Relaxed structures from a DFT study of C at the coincidence interface of Cu(111) with β-Si3N4(0001)

They can include metastable forms and reference structures, such as a clean host or a free molecule. Learned potentials proposed many of the starting structures, and made any amorphous part.

A slab (CCu60N32Si24), relaxed in r2SCAN with the first 23 atoms held:
117
Lattice="7.5849 0 0 -3.7924 6.5687 0 0 0 37.65" pbc="T T F"
N 2.398 0.211 15.464
N 6.218 1.977 15.464
Si 0.215 2.674 15.516
N 0.006 4.386 15.549
N 2.779 4.402 15.464
Si -1.581 5.061 15.516
Si 1.384 5.423 15.516
Si 2.376 1.151 16.909
Si 5.415 1.488 16.909
N 1.024 2.183 16.947
N 3.798 2.197 16.91
Si 3.604 3.951 16.909
N -2.411 4.607 16.947
N 1.406 6.37 16.947
Cu 0.073 2.856 18.585
Cu -1.353 5.094 18.585
Cu 1.298 5.21 18.585
Cu 3.698 0.677 18.944
Cu 5.165 2.87 18.944
Cu 2.532 3.043 18.944
Cu 1.276 0.68 18.962
Cu 6.373 0.77 18.962
Cu 3.747 5.14 18.962
C 4.155 4.782 5.904
N -0.164 4.342 6.446
N 3.17 4.54 6.555
Si 0.632 5.947 6.607
N 6.197 1.912 6.737
N 2.677 0.046 6.83
Si -1.734 5.028 6.8
Si -0.04 2.75 6.96
Si 5.421 1.48 8.149
N 3.811 2.196 8.122
Si 2.461 1.136 8.15
N 1.078 2.232 8.156
Si 3.631 3.878 8.246
N 1.322 6.344 8.198
N -2.406 4.587 8.315
N 6.241 1.908 9.648
N 0 4.36 9.611
N 2.78 4.395 9.645
Si 1.375 5.409 9.63
N 2.377 0.243 9.66
Si 0.219 2.647 9.673
Si -1.565 5.088 9.712
Si 2.427 1.172 11.117
Si 5.395 1.49 11.103
N 1.029 2.19 11.121
N 3.816 2.199 11.088
Si 3.601 3.912 11.119
N -2.408 4.627 11.142
N 1.401 6.338 11.104
N 2.398 0.228 12.569
N 6.219 1.946 12.559
Si 0.207 2.669 12.582
N 0.001 4.382 12.571
N 2.791 4.398 12.565
Si -1.579 5.075 12.597
Si 1.387 5.412 12.576
Si 2.413 1.171 14.026
Si 5.387 1.503 14.02
N 1.013 2.187 14.031
N 3.803 2.197 14.031
Si 3.602 3.913 14.024
N -2.405 4.618 14.037
N 1.409 6.353 14.027
Cu 0.005 4.387 20.653
Cu -1.215 2.215 20.941
Cu 1.266 2.21 20.925
Cu -2.511 4.383 20.926
Cu 2.494 4.415 20.94
Cu -1.266 6.528 20.941
Cu 1.258 6.567 20.927
Cu 0.004 0.008 20.981
Cu 3.797 2.197 20.958
Cu 0.002 1.477 23.006
Cu 2.522 1.46 22.987
Cu 5.067 1.471 22.989
Cu -1.251 3.67 22.96
Cu 1.244 3.669 22.956
Cu 3.783 3.669 22.988
Cu -2.527 5.843 23.007
Cu -0.002 5.831 22.959
Cu 2.52 5.85 23.005
Cu 3.791 0.737 25.037
Cu -0.003 2.937 25.05
Cu 2.516 2.931 25.035
Cu 5.053 2.938 25.036
Cu 1.253 5.12 25.049
Cu 1.254 0.742 25.061
Cu 6.319 0.737 25.062
Cu -1.266 5.116 25.051
Cu 3.79 5.125 25.061
Cu 2.519 0.012 27.103
Cu 5.047 0.011 27.11
Cu 7.575 0.013 27.141
Cu -1.272 2.205 27.1
Cu 1.253 2.206 27.111
Cu 3.782 2.202 27.096
Cu -2.535 4.395 27.112
Cu -0.01 4.392 27.124
Cu 2.517 4.394 27.1
Cu 2.497 1.465 29.137
Cu 5.06 1.466 29.137
Cu 3.777 3.684 29.137
Cu -0.016 1.512 29.184
Cu -1.263 3.674 29.186
Cu 1.234 3.676 29.188
Cu -2.512 5.839 29.184
Cu -0.015 5.836 29.186
Cu 2.483 5.834 29.186
Cu 1.248 0.745 31.133
Cu 6.308 0.742 31.135
Cu 3.779 0.787 31.123
Cu 2.553 2.912 31.123
Cu 5.005 2.912 31.122
Cu 3.781 5.126 31.135

A slab (Cu60N32Si24), relaxed in r2SCAN with the first 23 atoms held:
116
Lattice="7.5849 0 0 -3.7924 6.5687 0 0 0 37.65" pbc="T T F"
N 2.398 0.211 15.464
N 6.218 1.977 15.464
Si 0.215 2.674 15.516
N 0.006 4.386 15.549
N 2.779 4.402 15.464
Si -1.581 5.061 15.516
Si 1.384 5.423 15.516
Si 2.376 1.151 16.909
Si 5.415 1.488 16.909
N 1.024 2.183 16.947
N 3.798 2.197 16.91
Si 3.604 3.951 16.909
N -2.411 4.607 16.947
N 1.406 6.37 16.947
Cu 0.073 2.856 18.585
Cu -1.353 5.094 18.585
Cu 1.298 5.21 18.585
Cu 3.698 0.677 18.944
Cu 5.165 2.87 18.944
Cu 2.532 3.043 18.944
Cu 1.276 0.68 18.962
Cu 6.373 0.77 18.962
Cu 3.747 5.14 18.962
N -0.315 4.324 6.374
N 3.749 4.688 6.547
N 6.173 1.799 6.702
N 2.469 0.004 6.912
Si -0.146 2.743 6.938
Si -2.232 5.039 6.85
Si 0.17 5.762 7.038
Si 5.365 1.488 8.116
N 3.754 2.165 8.107
N 1.002 2.279 8.144
Si 3.709 3.91 8.088
Si 2.362 1.191 8.193
N 1.25 6.313 8.184
N -2.251 4.373 8.44
N 6.231 1.855 9.631
N 2.848 4.416 9.579
Si 1.438 5.373 9.649
N 2.32 0.242 9.675
Si 0.184 2.648 9.675
N 0.045 4.372 9.673
Si -1.539 5.071 9.762
Si 2.412 1.175 11.123
Si 5.388 1.482 11.094
N 1.014 2.192 11.123
N 3.809 2.191 11.087
Si 3.618 3.911 11.073
N 1.412 6.331 11.102
N -2.388 4.609 11.183
N 2.798 4.392 12.543
N 2.398 0.229 12.578
N 6.215 1.945 12.556
Si 0.201 2.671 12.583
N 0.005 4.384 12.6
Si -1.575 5.075 12.618
Si 1.395 5.405 12.573
Si 2.412 1.175 14.025
Si 5.386 1.502 14.014
N 1.011 2.186 14.036
N 3.803 2.197 14.041
Si 3.599 3.913 14.01
N 1.416 6.351 14.028
N -2.409 4.618 14.052
Cu 0.005 4.387 20.654
Cu -1.215 2.215 20.94
Cu 1.266 2.21 20.926
Cu -2.511 4.383 20.927
Cu 2.495 4.416 20.939
Cu -1.267 6.528 20.94
Cu 1.258 6.567 20.927
Cu 0.004 0.008 20.982
Cu 3.797 2.197 20.958
Cu 0.002 1.478 23.006
Cu 2.522 1.46 22.987
Cu 5.067 1.472 22.989
Cu -1.251 3.67 22.96
Cu 1.245 3.67 22.956
Cu 3.783 3.67 22.988
Cu -2.527 5.844 23.007
Cu -0.002 5.832 22.959
Cu 2.52 5.85 23.005
Cu 3.792 0.737 25.037
Cu -0.002 2.937 25.05
Cu 2.516 2.931 25.035
Cu 5.053 2.938 25.036
Cu 1.253 5.121 25.049
Cu 1.254 0.742 25.061
Cu 6.319 0.738 25.062
Cu -1.266 5.117 25.051
Cu 3.79 5.126 25.061
Cu 2.519 0.012 27.103
Cu 5.047 0.012 27.11
Cu 7.575 0.014 27.141
Cu -1.272 2.206 27.1
Cu 1.253 2.207 27.111
Cu 3.782 2.203 27.096
Cu -2.535 4.395 27.112
Cu -0.01 4.393 27.124
Cu 2.517 4.395 27.1
Cu 2.497 1.465 29.137
Cu 5.06 1.467 29.137
Cu 3.777 3.686 29.137
Cu -0.016 1.513 29.185
Cu -1.263 3.675 29.186
Cu 1.235 3.677 29.188
Cu -2.512 5.84 29.184
Cu -0.015 5.837 29.186
Cu 2.483 5.835 29.187
Cu 1.247 0.746 31.134
Cu 6.308 0.743 31.136
Cu 3.779 0.788 31.123
Cu 2.553 2.913 31.124
Cu 5.005 2.913 31.123
Cu 3.781 5.127 31.135

A slab (CCu60N32Si24), relaxed in r2SCAN with the first 23 atoms held:
117
Lattice="7.5849 0 0 -3.7924 6.5687 0 0 0 37.65" pbc="T T F"
N 2.398 0.211 15.464
N 6.218 1.977 15.464
Si 0.215 2.674 15.516
N 0.006 4.386 15.549
N 2.779 4.402 15.464
Si -1.581 5.061 15.516
Si 1.384 5.423 15.516
Si 2.376 1.151 16.909
Si 5.415 1.488 16.909
N 1.024 2.183 16.947
N 3.798 2.197 16.91
Si 3.604 3.951 16.909
N -2.411 4.607 16.947
N 1.406 6.37 16.947
Cu 0.073 2.856 18.585
Cu -1.353 5.094 18.585
Cu 1.298 5.21 18.585
Cu 3.698 0.677 18.944
Cu 5.165 2.87 18.944
Cu 2.532 3.043 18.944
Cu 1.276 0.68 18.962
Cu 6.373 0.77 18.962
Cu 3.747 5.14 18.962
N 0.006 4.386 6.497
N 2.366 0.259 6.712
N 6.192 1.925 6.713
N 2.837 4.405 6.712
Si -0.025 2.71 6.967
Si 1.473 5.198 6.967
Si -1.431 5.251 6.967
Si 2.403 1.183 8.116
Si 5.373 1.495 8.116
Si 3.618 3.911 8.116
N 3.798 2.196 8.157
N 1.031 2.269 8.219
N -2.34 4.556 8.219
N 1.326 6.332 8.219
N 2.349 0.248 9.641
N 6.21 1.916 9.641
N 0.006 4.386 9.646
N 2.835 4.426 9.641
Si 0.184 2.659 9.695
Si -1.579 5.095 9.695
Si 1.412 5.404 9.695
Si 2.412 1.17 11.101
Si 5.38 1.509 11.101
N 1.013 2.193 11.132
N 3.798 2.196 11.111
Si 3.603 3.91 11.101
N -2.397 4.61 11.132
N 1.402 6.355 11.132
N 2.387 0.226 12.564
N 6.211 1.96 12.564
Si 0.203 2.672 12.588
N 0.006 4.386 12.59
N 2.797 4.404 12.563
Si -1.577 5.072 12.588
Si 1.392 5.414 12.588
Si 2.409 1.169 14.017
Si 5.383 1.508 14.017
N 1.011 2.185 14.038
N 3.798 2.196 14.043
Si 3.603 3.913 14.017
N -2.403 4.617 14.038
N 1.41 6.357 14.038
Cu -0.001 4.391 20.652
Cu 5.046 0.004 20.931
Cu -1.22 2.22 20.938
Cu 1.26 2.216 20.93
Cu -2.517 4.389 20.925
Cu 2.485 4.423 20.936
Cu -1.271 6.535 20.945
Cu 0 0.012 20.983
Cu 3.791 2.201 20.954
Cu -0.009 1.488 23.007
Cu 2.516 1.473 22.992
Cu 5.056 1.481 22.984
Cu -1.256 3.682 22.954
Cu 1.238 3.684 22.961
Cu 3.774 3.682 22.976
Cu -0.009 5.841 22.97
Cu -2.534 5.851 23.014
Cu 2.511 5.857 23.008
Cu 3.777 0.755 25.047
Cu -0.014 2.961 25.044
Cu 2.512 2.959 25.038
Cu 5.037 2.955 25.018
Cu 6.294 0.749 25.052
Cu 1.24 0.758 25.058
Cu -1.278 5.126 25.064
Cu 1.239 5.139 25.077
Cu 3.768 5.129 25.063
Cu 2.495 0.026 27.105
Cu 5.016 0.043 27.146
Cu 7.539 0.014 27.105
Cu 1.268 2.249 27.075
Cu 3.772 2.235 27.104
Cu 6.297 2.229 27.059
Cu 5.024 4.399 27.116
Cu -0.016 4.411 27.174
Cu 2.478 4.426 27.17
Cu 0.029 1.515 29.018
Cu 2.54 1.474 29.135
Cu 5.073 1.553 29.137
Cu -1.298 3.702 29.189
Cu 3.722 3.724 29.186
Cu -2.571 5.823 29.161
Cu -0.068 5.877 29.238
Cu 2.416 5.926 29.267
Cu 1.182 3.699 29.379
C 0.819 2.193 30.72
Cu 1.547 0.489 31.194
Cu 4.092 0.814 31.157
Cu 6.667 1.259 31.153
Cu 4.979 3.085 31.19
Cu 3.675 5.179 31.174
Cu 2.554 2.844 31.264

A slab (CCu60N32Si24), relaxed in r2SCAN with the first 23 atoms held:
117
Lattice="7.5849 0 0 -3.7924 6.5687 0 0 0 37.65" pbc="T T F"
N 2.398 0.211 15.464
N 6.218 1.977 15.464
Si 0.215 2.674 15.516
N 0.006 4.386 15.549
N 2.779 4.402 15.464
Si -1.581 5.061 15.516
Si 1.384 5.423 15.516
Si 2.376 1.151 16.909
Si 5.415 1.488 16.909
N 1.024 2.183 16.947
N 3.798 2.197 16.91
Si 3.604 3.951 16.909
N -2.411 4.607 16.947
N 1.406 6.37 16.947
Cu 0.073 2.856 18.585
Cu -1.353 5.094 18.585
Cu 1.298 5.21 18.585
Cu 3.698 0.677 18.944
Cu 5.165 2.87 18.944
Cu 2.532 3.043 18.944
Cu 1.276 0.68 18.962
Cu 6.373 0.77 18.962
Cu 3.747 5.14 18.962
N 0.006 4.386 6.496
N 2.367 0.26 6.711
N 6.191 1.925 6.711
N 2.837 4.404 6.711
Si -0.025 2.709 6.966
Si 1.473 5.197 6.966
Si -1.43 5.251 6.966
Si 2.403 1.184 8.115
Si 5.373 1.495 8.115
Si 3.619 3.911 8.115
N 3.798 2.196 8.156
N 1.031 2.269 8.217
N -2.34 4.557 8.217
N 1.327 6.332 8.217
N 2.35 0.248 9.64
N 6.21 1.916 9.64
N 0.006 4.386 9.644
N 2.835 4.425 9.64
Si 0.184 2.659 9.694
Si -1.579 5.095 9.694
Si 1.413 5.404 9.694
Si 2.412 1.17 11.1
Si 5.38 1.509 11.1
N 1.013 2.193 11.131
N 3.798 2.196 11.111
Si 3.603 3.91 11.1
N -2.397 4.61 11.131
N 1.402 6.355 11.131
N 2.387 0.226 12.563
N 6.211 1.96 12.563
Si 0.203 2.672 12.588
N 0.006 4.386 12.588
N 2.797 4.404 12.563
Si -1.577 5.072 12.588
Si 1.392 5.414 12.588
Si 2.409 1.169 14.017
Si 5.383 1.508 14.017
N 1.01 2.185 14.037
N 3.798 2.196 14.043
Si 3.603 3.913 14.017
N -2.403 4.617 14.037
N 1.41 6.357 14.037
Cu 0.005 4.388 20.651
Cu -1.213 2.215 20.936
Cu 1.267 2.209 20.93
Cu -2.511 4.383 20.924
Cu 2.495 4.414 20.943
Cu -1.264 6.528 20.947
Cu 1.258 6.563 20.925
Cu 0.005 0.009 20.982
Cu 3.796 2.199 20.954
Cu 0 1.478 23.01
Cu 2.526 1.462 22.992
Cu 5.068 1.469 22.975
Cu -1.246 3.671 22.953
Cu 1.245 3.669 22.964
Cu 3.782 3.668 22.984
Cu -2.529 5.841 23.008
Cu 0.003 5.83 22.968
Cu 2.517 5.851 23.007
Cu 3.804 0.741 25.037
Cu 2.515 2.931 25.046
Cu 5.051 2.936 25.018
Cu -1.261 5.114 25.045
Cu 1.253 0.743 25.056
Cu 6.302 0.741 25.059
Cu -0.009 2.942 25.059
Cu 1.253 5.12 25.074
Cu 3.778 5.119 25.052
Cu 2.551 0.028 27.066
Cu 7.543 0.011 27.099
Cu 1.243 2.202 27.112
Cu 3.796 2.2 27.102
Cu 6.295 2.206 27.106
Cu -2.534 4.396 27.073
Cu 2.518 4.377 27.131
Cu -0.008 4.399 27.17
Cu 1.251 6.556 27.175
Cu -2.509 5.914 29.018
Cu 2.519 1.531 29.135
Cu 3.842 3.679 29.137
Cu 5.057 1.425 29.183
Cu -0.067 1.506 29.166
Cu 1.234 3.642 29.237
Cu -1.272 3.662 29.191
Cu -0.036 5.809 29.35
Cu 2.519 5.761 29.255
C -1.511 6.206 30.719
Cu 6.303 0.64 31.171
Cu 1.178 1.127 31.19
Cu 5.131 2.809 31.189
Cu 2.722 3.171 31.157
Cu 4.401 5.179 31.15
Cu 3.719 0.817 31.256

A slab (CCu60N32Si24), relaxed in r2SCAN with the first 23 atoms held:
117
Lattice="7.5849 0 0 -3.7924 6.5687 0 0 0 37.65" pbc="T T F"
N 2.398 0.211 15.464
N 6.218 1.977 15.464
Si 0.215 2.674 15.516
N 0.006 4.386 15.549
N 2.779 4.402 15.464
Si -1.581 5.061 15.516
Si 1.384 5.423 15.516
Si 2.376 1.151 16.909
Si 5.415 1.488 16.909
N 1.024 2.183 16.947
N 3.798 2.197 16.91
Si 3.604 3.951 16.909
N -2.411 4.607 16.947
N 1.406 6.37 16.947
Cu 0.073 2.856 18.585
Cu -1.353 5.094 18.585
Cu 1.298 5.21 18.585
Cu 3.698 0.677 18.944
Cu 5.165 2.87 18.944
Cu 2.532 3.043 18.944
Cu 1.276 0.68 18.962
Cu 6.373 0.77 18.962
Cu 3.747 5.14 18.962
C 1.381 1.213 5.904
N 0.129 4.26 6.446
N 2.084 0.481 6.555
Si -1.659 4.148 6.607
N 2.846 4.415 6.737
N 6.222 2.3 6.83
Si 0.32 2.558 6.8
Si 1.446 5.164 6.961
N 3.793 2.208 8.123
Si 3.608 3.96 8.149
Si 2.426 1.21 8.246
Si 5.386 1.568 8.15
N -2.347 4.547 8.198
N 1.336 6.391 8.156
N 1.038 2.196 8.315
N 2.404 0.215 9.645
N 0.032 4.394 9.611
N 2.828 4.456 9.648
Si -1.564 5.06 9.631
N 6.201 1.942 9.661
Si 0.184 2.674 9.713
Si 1.406 5.439 9.673
Si 2.412 1.168 11.119
Si 5.372 1.522 11.117
N 1.005 2.175 11.142
N 3.788 2.21 11.089
Si 3.613 3.933 11.103
N -2.382 4.618 11.104
N 1.396 6.37 11.121
N 2.396 0.223 12.565
N 6.204 1.968 12.569
Si 0.202 2.669 12.597
N 0.012 4.384 12.572
N 2.805 4.418 12.559
Si -1.573 5.069 12.576
Si 1.393 5.418 12.582
Si 2.41 1.168 14.025
Si 5.379 1.509 14.026
N 1.01 2.182 14.037
N 3.796 2.2 14.031
Si 3.605 3.919 14.02
N -2.398 4.618 14.027
N 1.407 6.358 14.031
Cu 0.005 4.387 20.653
Cu -1.215 2.215 20.941
Cu 1.266 2.21 20.926
Cu -2.511 4.383 20.926
Cu 2.494 4.415 20.941
Cu -1.266 6.528 20.941
Cu 1.258 6.567 20.927
Cu 0.004 0.008 20.981
Cu 3.797 2.197 20.958
Cu 0.002 1.477 23.006
Cu 2.522 1.46 22.987
Cu 5.067 1.471 22.989
Cu -1.251 3.67 22.96
Cu 1.244 3.669 22.956
Cu 3.783 3.669 22.988
Cu -2.527 5.843 23.007
Cu -0.001 5.831 22.959
Cu 2.52 5.85 23.005
Cu 3.792 0.737 25.037
Cu -0.002 2.937 25.05
Cu 2.516 2.93 25.035
Cu 5.053 2.938 25.037
Cu 1.253 5.12 25.049
Cu 1.254 0.742 25.062
Cu 6.319 0.737 25.062
Cu -1.266 5.116 25.051
Cu 3.79 5.125 25.061
Cu 2.519 0.012 27.103
Cu 5.047 0.011 27.11
Cu 7.575 0.013 27.141
Cu -1.272 2.205 27.1
Cu 1.253 2.206 27.111
Cu 3.782 2.202 27.096
Cu -2.535 4.394 27.112
Cu -0.01 4.392 27.124
Cu 2.517 4.394 27.1
Cu 2.497 1.465 29.137
Cu 5.06 1.466 29.137
Cu 3.777 3.684 29.137
Cu -0.016 1.512 29.185
Cu -1.263 3.674 29.186
Cu 1.235 3.676 29.188
Cu -2.512 5.839 29.184
Cu -0.015 5.836 29.186
Cu 2.483 5.834 29.187
Cu 1.248 0.745 31.134
Cu 6.308 0.742 31.135
Cu 3.779 0.787 31.123
Cu 2.553 2.912 31.124
Cu 5.005 2.912 31.123
Cu 3.781 5.126 31.135

A slab (Cu60N32Si24), relaxed in r2SCAN with the first 23 atoms held:
116
Lattice="7.5849 0 0 -3.7924 6.5687 0 0 0 37.65" pbc="T T F"
N 2.398 0.211 15.464
N 6.218 1.977 15.464
Si 0.215 2.674 15.516
N 0.006 4.386 15.549
N 2.779 4.402 15.464
Si -1.581 5.061 15.516
Si 1.384 5.423 15.516
Si 2.376 1.151 16.909
Si 5.415 1.488 16.909
N 1.024 2.183 16.947
N 3.798 2.197 16.91
Si 3.604 3.951 16.909
N -2.411 4.607 16.947
N 1.406 6.37 16.947
Cu 0.073 2.856 18.585
Cu -1.353 5.094 18.585
Cu 1.298 5.21 18.585
Cu 3.698 0.677 18.944
Cu 5.165 2.87 18.944
Cu 2.532 3.043 18.944
Cu 1.276 0.68 18.962
Cu 6.373 0.77 18.962
Cu 3.747 5.14 18.962
N 0.224 4.14 6.373
N 1.668 0.911 6.546
N 2.958 4.453 6.701
N -1.221 2.143 6.912
Si 0.562 2.123 6.85
Si 1.508 5.077 6.938
Si -1.265 3.841 7.038
Si 2.361 1.263 8.088
N 3.85 2.174 8.107
Si 3.63 3.908 8.116
N 1.334 6.303 8.144
Si 5.389 1.456 8.193
N -2.283 4.501 8.184
N 1.147 2.438 8.44
N 2.353 0.265 9.579
N 2.879 4.474 9.631
Si -1.563 5.133 9.649
N 6.232 1.894 9.675
N 0 4.427 9.673
Si 1.424 5.41 9.675
Si 0.187 2.706 9.762
Si 2.404 1.184 11.073
Si 5.378 1.507 11.123
N 3.799 2.209 11.087
Si 3.623 3.931 11.093
N -2.38 4.632 11.102
N 1.403 6.356 11.122
N 1.011 2.202 11.183
N 2.398 0.233 12.543
N 6.203 1.968 12.578
Si 0.201 2.672 12.618
N 0.009 4.386 12.6
N 2.809 4.415 12.556
Si -1.57 5.08 12.573
Si 1.394 5.413 12.583
Si 2.412 1.166 14.01
Si 5.377 1.507 14.025
N 3.796 2.2 14.041
Si 3.606 3.919 14.014
N -2.4 4.625 14.028
N 1.409 6.356 14.036
N 1.012 2.179 14.052
Cu 0.005 4.386 20.654
Cu -1.214 2.214 20.94
Cu 1.267 2.209 20.926
Cu -2.511 4.382 20.927
Cu 2.495 4.415 20.94
Cu -1.266 6.527 20.939
Cu 1.259 6.566 20.927
Cu 0.005 0.007 20.981
Cu 3.798 2.196 20.958
Cu 0.003 1.476 23.006
Cu 2.523 1.458 22.987
Cu 5.068 1.469 22.989
Cu -1.25 3.668 22.96
Cu 1.246 3.667 22.956
Cu 3.784 3.667 22.988
Cu -2.526 5.841 23.007
Cu -0.001 5.83 22.959
Cu 2.521 5.848 23.005
Cu 3.793 0.734 25.037
Cu -0.001 2.934 25.05
Cu 2.517 2.928 25.035
Cu 5.054 2.935 25.036
Cu 1.254 5.118 25.049
Cu 1.255 0.739 25.061
Cu 6.32 0.735 25.062
Cu -1.264 5.114 25.051
Cu 3.791 5.123 25.061
Cu 2.521 0.009 27.102
Cu 5.049 0.008 27.11
Cu 7.576 0.01 27.141
Cu -1.27 2.202 27.1
Cu 1.254 2.203 27.111
Cu 3.784 2.199 27.096
Cu -2.533 4.391 27.112
Cu -0.009 4.389 27.124
Cu 2.518 4.391 27.1
Cu 2.499 1.461 29.137
Cu 5.062 1.463 29.137
Cu 3.779 3.681 29.137
Cu -0.014 1.509 29.185
Cu -1.261 3.67 29.186
Cu 1.236 3.672 29.188
Cu -2.51 5.835 29.184
Cu -0.013 5.832 29.186
Cu 2.484 5.831 29.187
Cu 1.249 0.742 31.134
Cu 6.31 0.739 31.135
Cu 3.781 0.783 31.123
Cu 2.555 2.908 31.124
Cu 5.007 2.908 31.122
Cu 3.783 5.123 31.135

A slab (CCu60N32Si24), relaxed in r2SCAN with the first 23 atoms held:
117
Lattice="7.5849 0 0 -3.7924 6.5687 0 0 0 37.65" pbc="T T F"
N 2.398 0.211 15.464
N 6.218 1.977 15.464
Si 0.215 2.674 15.516
N 0.006 4.386 15.549
N 2.779 4.402 15.464
Si -1.581 5.061 15.516
Si 1.384 5.423 15.516
Si 2.376 1.151 16.909
Si 5.415 1.488 16.909
N 1.024 2.183 16.947
N 3.798 2.197 16.91
Si 3.604 3.951 16.909
N -2.411 4.607 16.947
N 1.406 6.37 16.947
Cu 0.073 2.856 18.585
Cu -1.353 5.094 18.585
Cu 1.298 5.21 18.585
Cu 3.698 0.677 18.944
Cu 5.165 2.87 18.944
Cu 2.532 3.043 18.944
Cu 1.276 0.68 18.962
Cu 6.373 0.77 18.962
Cu 3.747 5.14 18.962
N 0.006 4.386 6.496
N 2.367 0.26 6.712
N 6.191 1.925 6.712
N 2.837 4.404 6.712
Si -0.025 2.709 6.966
Si 1.473 5.197 6.966
Si -1.43 5.251 6.966
Si 2.404 1.184 8.116
Si 5.373 1.495 8.116
Si 3.619 3.911 8.116
N 3.799 2.196 8.156
N 1.031 2.269 8.218
N -2.34 4.557 8.218
N 1.327 6.332 8.218
N 2.35 0.248 9.64
N 6.21 1.916 9.64
N 0.006 4.386 9.644
N 2.835 4.425 9.64
Si 0.184 2.659 9.695
Si -1.579 5.095 9.695
Si 1.413 5.404 9.695
Si 2.412 1.17 11.1
Si 5.381 1.509 11.1
N 1.013 2.193 11.131
N 3.798 2.196 11.111
Si 3.603 3.91 11.1
N -2.397 4.61 11.131
N 1.402 6.355 11.131
N 2.387 0.226 12.563
N 6.211 1.96 12.563
Si 0.203 2.672 12.588
N 0.006 4.386 12.589
N 2.797 4.404 12.563
Si -1.577 5.072 12.588
Si 1.392 5.414 12.588
Si 2.409 1.169 14.017
Si 5.383 1.508 14.017
N 1.01 2.185 14.037
N 3.798 2.196 14.043
Si 3.603 3.913 14.017
N -2.402 4.617 14.038
N 1.41 6.357 14.037
Cu 0.009 4.389 20.651
Cu -1.207 2.219 20.936
Cu 1.273 2.211 20.93
Cu -2.504 4.383 20.931
Cu 2.501 4.416 20.944
Cu -1.261 6.529 20.938
Cu 1.265 6.568 20.924
Cu 0.009 0.009 20.983
Cu 3.803 2.199 20.955
Cu 0.011 1.48 23.008
Cu 2.534 1.463 22.983
Cu 5.081 1.472 22.977
Cu -1.235 3.668 22.967
Cu 1.257 3.67 22.965
Cu 3.796 3.667 22.992
Cu -2.514 5.847 23.006
Cu 0.011 5.829 22.953
Cu 2.53 5.851 23.011
Cu 3.808 0.741 25.019
Cu 2.532 2.934 25.045
Cu 5.074 2.927 25.037
Cu -1.245 5.115 25.044
Cu 1.27 0.756 25.052
Cu 6.325 0.752 25.061
Cu 0.015 2.939 25.075
Cu 1.262 5.126 25.06
Cu 3.806 5.127 25.055
Cu 0 0.042 27.1
Cu 2.54 0.013 27.064
Cu 5.057 0.03 27.119
Cu 1.291 2.216 27.14
Cu 3.813 2.195 27.102
Cu -2.51 4.361 27.075
Cu 2.537 4.407 27.102
Cu -1.231 2.222 27.163
Cu 0.008 4.391 27.169
Cu -2.546 5.802 29.02
Cu 2.566 1.415 29.136
Cu 3.759 3.641 29.133
Cu 5.125 1.496 29.184
Cu 1.293 3.695 29.235
Cu 0.017 5.854 29.196
Cu 2.491 5.888 29.169
Cu 0.096 1.521 29.25
Cu -1.219 3.708 29.349
C -2.28 4.79 30.721
Cu 1.562 0.187 31.15
Cu 3.972 0.738 31.193
Cu 6.432 0.808 31.171
Cu 2.46 2.648 31.153
Cu 3.46 5.009 31.19
Cu 4.985 2.96 31.258
